Relaxed surfaces of Mo3Te4 (R-3)

Miller indices refer to the conventional cell with roughly a = 10.2 Å, c = 11.7 Å. A slab's termination, or an adsorbate's site, needn't be the most stable one. Unless it was free, the lattice is the bulk crystal's, which may come from another functional.

A (10-11) slab with H added as an adsorbate (1 H, 12 Mo and 16 Te atoms), relaxed in r2SCAN with the first 14 atoms held:
29
Lattice="7.1844 0 0 -0.2948 7.1784 0 0 0 27.2396" pbc="T T F"
Te 4.883 2.399 6.054
Te 1.22 1.205 6.696
Mo 2.597 3.504 7.03
Te 3.899 5.925 7.068
Te 0.317 4.818 7.803
Mo 3.523 1.318 8.231
Mo 4.895 3.663 8.486
Mo 1.292 2.507 9.107
Mo 2.637 4.873 9.349
Te 5.864 1.377 9.693
Te 2.266 0.273 10.477
Mo 3.569 2.7 10.613
Te 4.942 5.069 10.825
Te 1.18 3.858 11.484
Te 4.61 2.084 13.203
Te 0.862 0.868 13.891
Mo 2.22 3.22 14.113
Te 3.524 5.626 14.228
Te -0.027 4.54 15.131
Mo 3.19 1.035 15.351
Mo 4.533 3.4 15.6
Mo 0.964 2.189 16.273
Mo 2.332 4.566 16.515
Te 5.535 0.994 16.805
Mo 3.321 2.339 17.655
Te 1.669 7.167 17.676
H -0.02 2.586 17.913
Te 4.631 4.678 18.053
Te 1.182 3.563 18.814

A (10-11) slab with H added as an adsorbate (1 H, 12 Mo and 16 Te atoms), relaxed in r2SCAN with the first 14 atoms held:
29
Lattice="7.1844 0 0 -0.2948 7.1784 0 0 0 27.2396" pbc="T T F"
Te 4.883 2.399 6.054
Te 1.22 1.205 6.696
Mo 2.597 3.504 7.03
Te 3.899 5.925 7.068
Te 0.317 4.818 7.803
Mo 3.523 1.318 8.231
Mo 4.895 3.663 8.486
Mo 1.292 2.507 9.107
Mo 2.637 4.873 9.349
Te 5.864 1.377 9.693
Te 2.266 0.273 10.477
Mo 3.569 2.7 10.613
Te 4.942 5.069 10.825
Te 1.18 3.858 11.484
Te 4.627 2.055 13.199
Te 0.885 0.801 13.847
Mo 2.224 3.163 14.108
Te 3.503 5.573 14.266
Te -0.042 4.473 15.125
Mo 3.212 0.992 15.321
Mo 4.524 3.357 15.62
Mo 0.974 2.125 16.23
Mo 2.305 4.5 16.535
Te 5.545 0.978 16.799
Te 1.664 7.123 17.649
Mo 3.318 2.277 17.656
Te 4.585 4.612 18.087
H 1.251 4.817 18.195
Te 0.992 3.171 18.786

A (10-11) slab with N added as an adsorbate (12 Mo, 1 N and 16 Te atoms), relaxed in r2SCAN with the first 14 atoms held:
29
Lattice="7.1844 0 0 -0.2948 7.1784 0 0 0 27.2396" pbc="T T F"
Te 4.883 2.399 6.054
Te 1.22 1.205 6.696
Mo 2.597 3.504 7.03
Te 3.899 5.925 7.068
Te 0.317 4.818 7.803
Mo 3.523 1.318 8.231
Mo 4.895 3.663 8.486
Mo 1.292 2.507 9.107
Mo 2.637 4.873 9.349
Te 5.864 1.377 9.693
Te 2.266 0.273 10.477
Mo 3.569 2.7 10.613
Te 4.942 5.069 10.825
Te 1.18 3.858 11.484
Te 4.607 2.061 13.197
Te 0.863 0.794 13.889
Mo 2.206 3.19 14.141
Te 3.538 5.592 14.285
Te -0.06 4.472 15.125
Mo 3.172 1.036 15.357
Mo 4.482 3.336 15.61
Mo 0.975 2.15 16.264
Mo 2.298 4.439 16.532
Te 5.507 1.035 16.868
Te 1.687 7.088 17.64
Te 4.619 4.573 18.051
Mo 3.469 2.14 18.463
Te 1.024 3.35 18.743
N 3.949 1.79 20.006

A (10-11) slab with N added as an adsorbate (12 Mo, 1 N and 16 Te atoms), relaxed in r2SCAN with the first 14 atoms held:
29
Lattice="7.1844 0 0 -0.2948 7.1784 0 0 0 27.2396" pbc="T T F"
Te 4.883 2.399 6.054
Te 1.22 1.205 6.696
Mo 2.597 3.504 7.03
Te 3.899 5.925 7.068
Te 0.317 4.818 7.803
Mo 3.523 1.318 8.231
Mo 4.895 3.663 8.486
Mo 1.292 2.507 9.107
Mo 2.637 4.873 9.349
Te 5.864 1.377 9.693
Te 2.266 0.273 10.477
Mo 3.569 2.7 10.613
Te 4.942 5.069 10.825
Te 1.18 3.858 11.484
Te 4.491 2.136 13.252
Te 0.761 0.941 13.911
Mo 2.108 3.316 14.199
Te 3.39 5.723 14.337
Te -0.123 4.657 15.104
Mo 3.056 1.149 15.401
Mo 4.408 3.478 15.6
Mo 0.848 2.275 16.264
Mo 2.168 4.758 16.702
Te 5.374 1.168 16.932
Te 1.826 0.137 17.778
Mo 3.178 2.558 17.848
Te 4.777 4.932 17.843
N 2.857 4.323 18.631
Te 0.576 3.473 18.651

A (10-11) slab (12 Mo and 16 Te atoms), relaxed in r2SCAN with the first 14 atoms held:
28
Lattice="7.1844 0 0 -0.2948 7.1784 0 0 0 27.2396" pbc="T T F"
Te 4.883 2.399 6.054
Te 1.22 1.205 6.696
Mo 2.597 3.504 7.03
Te 3.899 5.925 7.068
Te 0.317 4.818 7.803
Mo 3.523 1.318 8.231
Mo 4.895 3.663 8.486
Mo 1.292 2.507 9.107
Mo 2.637 4.873 9.349
Te 5.864 1.377 9.693
Te 2.266 0.273 10.477
Mo 3.569 2.7 10.613
Te 4.942 5.069 10.825
Te 1.18 3.858 11.484
Te 4.517 2.116 13.265
Te 0.753 0.906 13.923
Mo 2.127 3.275 14.134
Te 3.428 5.704 14.267
Te -0.17 4.6 15.045
Mo 3.057 1.103 15.4
Mo 4.4 3.471 15.639
Mo 0.796 2.318 16.257
Mo 2.171 4.66 16.513
Te 5.375 1.162 16.948
Te 1.794 0.052 17.677
Mo 3.094 2.476 17.719
Te 4.472 4.772 18.053
Te 0.806 3.577 18.69

A (10-11) slab with S added as an adsorbate (12 Mo, 1 S and 16 Te atoms), relaxed in r2SCAN with the first 14 atoms held:
29
Lattice="7.1844 0 0 -0.2948 7.1784 0 0 0 27.2396" pbc="T T F"
Te 4.883 2.399 6.054
Te 1.22 1.205 6.696
Mo 2.597 3.504 7.03
Te 3.899 5.925 7.068
Te 0.317 4.818 7.803
Mo 3.523 1.318 8.231
Mo 4.895 3.663 8.486
Mo 1.292 2.507 9.107
Mo 2.637 4.873 9.349
Te 5.864 1.377 9.693
Te 2.266 0.273 10.477
Mo 3.569 2.7 10.613
Te 4.942 5.069 10.825
Te 1.18 3.858 11.484
Te 4.534 2.103 13.231
Te 0.77 0.884 13.906
Mo 2.143 3.237 14.154
Te 3.452 5.649 14.252
Te -0.128 4.553 15.096
Mo 3.084 1.056 15.365
Mo 4.463 3.43 15.611
Mo 0.87 2.22 16.293
Mo 2.205 4.61 16.54
Te 5.396 1.091 16.908
Te 1.584 7.176 17.637
Mo 3.149 2.425 17.802
Te 4.553 4.825 17.933
Te 0.756 3.629 18.683
S 2.663 2.638 20.055
